Relaxed crystal structures

BaRh4B4 (P42/n), relaxed in PBE:
{"group": "P4_2/n", "origin": 2, "cell": {"a": 7.759, "c": 3.987}, "sites": [["Ba", "2b", 0.25, 0.25, 0.75], ["Rh", "8g", 0.5996, 0.1382, 0.1452], ["B", "8g", 0.5873, 0.0395, 0.6448]]}

BaRh2B2C (I4/mmm), relaxed in PBE:
{"group": "I4/mmm", "cell": {"a": 3.996, "c": 10.416}, "sites": [["Ba", "2a", 0, 0, 0], ["Rh", "4d", 0, 0.5, 0.25], ["B", "4e", 0, 0, 0.3557], ["C", "2b", 0, 0, 0.5]]}

BaB5C (P4mm), relaxed in PBE:
{"group": "P4mm", "cell": {"a": 4.247, "c": 4.027}, "sites": [["Ba", "1a", 0, 0, 0], ["B", "4f", 0.2025, 0.5, 0.4959], ["B", "1b", 0.5, 0.5, 0.1808], ["C", "1b", 0.5, 0.5, 0.7826]]}

BaB8C (P4/mmm), relaxed in PBE:
{"group": "P4/mmm", "cell": {"a": 4.227, "c": 12.16}, "sites": [["Ba", "2g", 0, 0, 0.3234], ["C", "2h", 0.5, 0.5, 0.0607], ["B", "8t", 0.2042, 0.5, 0.1489], ["B", "2h", 0.5, 0.5, 0.2528], ["B", "2h", 0.5, 0.5, 0.3967], ["B", "4o", 0.2043, 0.5, 0.5]]}

Ba2Ni9B6 (R-3m), relaxed in PBE:
{"group": "R-3m", "cell": {"a": 9.972, "c": 7.377}, "sites": [["Ba", "6c", 0, 0, 0.2526], ["Ni", "9e", 0.5, 0, 0], ["Ni", "18h", 0.1587, 0.8413, 0.0017], ["B", "18g", 0.3342, 0, 0.5]]}

BaNi2Ru2B4 (P-4), relaxed in PBE:
{"group": "P-4", "cell": {"a": 7.572, "c": 3.901}, "sites": [["Ba", "1b", 0, 0, 0.5], ["Ba", "1c", 0.5, 0.5, 0], ["Ru", "4h", 0.3667, 0.8796, 0.8845], ["Ni", "4h", 0.1485, 0.611, 0.6109], ["B", "4h", 0.32, 0.7897, 0.3855], ["B", "4h", 0.1549, 0.689, 0.1089]]}

BaB3C3 (Pm-3n), relaxed in PBE:
{"group": "Pm-3n", "cell": {"a": 5.002}, "sites": [["Ba", "2a", 0, 0, 0], ["B", "6c", 0.25, 0, 0.5], ["C", "6d", 0.25, 0.5, 0]]}

BaOs4B4 (P42/n), relaxed in PBE:
{"group": "P4_2/n", "origin": 2, "cell": {"a": 7.777, "c": 3.991}, "sites": [["Ba", "2b", 0.25, 0.25, 0.75], ["Os", "8g", 0.6056, 0.1445, 0.1407], ["B", "8g", 0.5842, 0.0329, 0.6415]]}

SrOs4B4 (P42/n), relaxed in PBE:
{"group": "P4_2/n", "origin": 2, "cell": {"a": 7.651, "c": 4.012}, "sites": [["Sr", "2b", 0.25, 0.25, 0.75], ["Os", "8g", 0.605, 0.1423, 0.1367], ["B", "8g", 0.5847, 0.0334, 0.6388]]}

BaRu4Si2B2 (P-4), relaxed in PBE:
{"group": "P-4", "cell": {"a": 8.113, "c": 4.3}, "sites": [["Ba", "1b", 0, 0, 0.5], ["Ba", "1c", 0.5, 0.5, 0], ["Ru", "4h", 0.381, 0.8892, 0.8896], ["Ru", "4h", 0.1281, 0.6168, 0.6106], ["Si", "4h", 0.3286, 0.7937, 0.3899], ["B", "4h", 0.1454, 0.657, 0.1066]]}

BaRu2Rh2B4 (P-4), relaxed in PBE:
{"group": "P-4", "cell": {"a": 7.747, "c": 3.971}, "sites": [["Ba", "1b", 0, 0, 0.5], ["Ba", "1c", 0.5, 0.5, 0], ["Ru", "4h", 0.3559, 0.8901, 0.8932], ["Rh", "4h", 0.1471, 0.608, 0.6059], ["B", "4h", 0.3317, 0.7909, 0.3889], ["B", "4h", 0.1604, 0.7103, 0.1057]]}

BaCo2Ru2B4 (P-4), relaxed in PBE:
{"group": "P-4", "cell": {"a": 7.539, "c": 3.874}, "sites": [["Ba", "1b", 0, 0, 0.5], ["Ba", "1c", 0.5, 0.5, 0], ["Ru", "4h", 0.3664, 0.8831, 0.8906], ["Co", "4h", 0.144, 0.6064, 0.6079], ["B", "4h", 0.3264, 0.7826, 0.3924], ["B", "4h", 0.1589, 0.6867, 0.1106]]}
